Relaxed crystal structures

KNd2NiO5 (Immm), relaxed in r2SCAN+U:
{"group": "Immm", "cell": {"a": 3.849, "b": 6.031, "c": 11.155}, "sites": [["K", "2a", 0, 0, 0], ["Nd", "4j", 0.5, 0, 0.2896], ["Ni", "2c", 0.5, 0.5, 0], ["O", "2d", 0.5, 0, 0.5], ["O", "8l", 0, 0.2223, 0.3581]]}

Mg2NiO2(BO3) (Pbam), relaxed in r2SCAN+U:
{"group": "Pbam", "cell": {"a": 9.027, "b": 12.459, "c": 2.932}, "sites": [["Mg", "2a", 0, 0, 0], ["Mg", "2d", 0, 0.5, 0.5], ["Mg", "4g", 0.002, 0.2796, 0], ["Ni", "4h", 0.2432, 0.1128, 0.5], ["B", "4h", 0.2754, 0.3602, 0.5], ["O", "4h", 0.8531, 0.0446, 0.5], ["O", "4g", 0.3778, 0.0786, 0], ["O", "4h", 0.3535, 0.2649, 0.5], ["O", "4g", 0.1155, 0.1419, 0], ["O", "4h", 0.6228, 0.1411, 0.5]]}

KY2NiO5 (Pnma), relaxed in r2SCAN+U:
{"group": "Pnma", "cell": {"a": 12.202, "b": 5.566, "c": 7.003}, "sites": [["K", "4c", 0.906, 0.25, 0.9348], ["Y", "4c", 0.2893, 0.25, 0.115], ["Y", "4c", 0.0724, 0.25, 0.374], ["Ni", "4c", 0.6576, 0.25, 0.71], ["O", "8d", 0.4297, -0.0166, 0.1599], ["O", "8d", 0.2335, 0.5119, 0.3492], ["O", "4c", 0.106, 0.25, 0.0662]]}

KY2NiO5 (Immm), relaxed in r2SCAN+U:
{"group": "Immm", "cell": {"a": 3.745, "b": 5.805, "c": 10.858}, "sites": [["K", "2a", 0, 0, 0], ["Y", "4j", 0.5, 0, 0.2908], ["Ni", "2c", 0.5, 0.5, 0], ["O", "2d", 0.5, 0, 0.5], ["O", "8l", 0, 0.2246, 0.3535]]}

Cd2NiO2(BO3) (Pbam), relaxed in r2SCAN+U:
{"group": "Pbam", "cell": {"a": 9.85, "b": 13.102, "c": 3.083}, "sites": [["Cd", "2a", 0, 0, 0], ["Cd", "2d", 0, 0.5, 0.5], ["Cd", "4g", -0.0039, 0.2673, 0], ["Ni", "4h", 0.2458, 0.1144, 0.5], ["B", "4h", 0.2635, 0.3634, 0.5], ["O", "4h", 0.8322, 0.045, 0.5], ["O", "4g", 0.3669, 0.0882, 0], ["O", "4h", 0.3304, 0.2705, 0.5], ["O", "4g", 0.1298, 0.1375, 0], ["O", "4h", 0.6226, 0.1386, 0.5]]}

CaNiV2O5 (C2221), relaxed in r2SCAN+U:
{"group": "C222_1", "cell": {"a": 3.01, "b": 9.967, "c": 12.485}, "sites": [["Ca", "4b", 0, 0.0196, 0.25], ["Ni", "4a", 0.5081, 0, 0], ["V", "8c", 0.0094, 0.2303, 0.892], ["O", "4b", 0, 0.6969, 0.25], ["O", "8c", 0.0054, 0.4015, 0.3626], ["O", "8c", 0.0232, 0.1455, 0.0482]]}

NiCo2O2(BO3) (Pbam), relaxed in r2SCAN+U:
{"group": "Pbam", "cell": {"a": 9.268, "b": 11.962, "c": 2.947}, "sites": [["Ni", "2a", 0, 0, 0], ["Ni", "2d", 0, 0.5, 0.5], ["Co", "4g", -0.0033, 0.2775, 0], ["Co", "4h", 0.2415, 0.1111, 0.5], ["B", "4h", 0.2666, 0.3611, 0.5], ["O", "4h", 0.8459, 0.0402, 0.5], ["O", "4g", 0.3753, 0.0784, 0], ["O", "4h", 0.3386, 0.2604, 0.5], ["O", "4g", 0.1155, 0.142, 0], ["O", "4h", 0.6199, 0.1387, 0.5]]}

KDy2NiO5 (P21/c), relaxed in r2SCAN+U:
{"group": "P2_1/c", "cell": {"a": 5.547, "b": 6.454, "c": 6.46, "beta": 90.86}, "sites": [["K", "2a", 0, 0, 0], ["Dy", "4e", 0.4983, 0.1767, 0.6766], ["Ni", "2c", 0, 0, 0.5], ["O", "2b", 0.5, 0, 0], ["O", "4e", 0.235, 0.6346, 0.1354], ["O", "4e", 0.2533, 0.1293, 0.3696]]}

KNd2NiO5 (P21/c), relaxed in r2SCAN+U:
{"group": "P2_1/c", "cell": {"a": 5.637, "b": 6.743, "c": 6.745, "beta": 90.73}, "sites": [["K", "2a", 0, 0, 0], ["Nd", "4e", 0.4982, 0.1776, 0.6774], ["Ni", "2c", 0, 0, 0.5], ["O", "2b", 0.5, 0, 0], ["O", "4e", 0.2297, 0.6307, 0.1307], ["O", "4e", 0.2452, 0.1275, 0.3715]]}

KLa2NiO5 (P21/c), relaxed in r2SCANh:
{"group": "P2_1/c", "cell": {"a": 5.65, "b": 6.877, "c": 6.88, "beta": 90.6}, "sites": [["K", "2a", 0, 0, 0], ["La", "4e", 0.4974, 0.1807, 0.6803], ["Ni", "2c", 0, 0, 0.5], ["O", "2b", 0.5, 0, 0], ["O", "4e", 0.2241, 0.6287, 0.1293], ["O", "4e", 0.243, 0.1259, 0.3736]]}

CaNiMn2O5 (Pbcm), relaxed in r2SCAN+U:
{"group": "Pbcm", "cell": {"a": 3.089, "b": 10.101, "c": 12.199}, "sites": [["Ca", "4d", 0.1952, 0.7793, 0.25], ["Mn", "8e", 0.2216, 0.5283, 0.1074], ["Ni", "4c", 0.3132, 0.25, 0], ["O", "4d", 0.2728, 0.4478, 0.25], ["O", "8e", 0.8273, 0.3931, 0.0459], ["O", "8e", 0.6579, 0.6558, 0.1385]]}
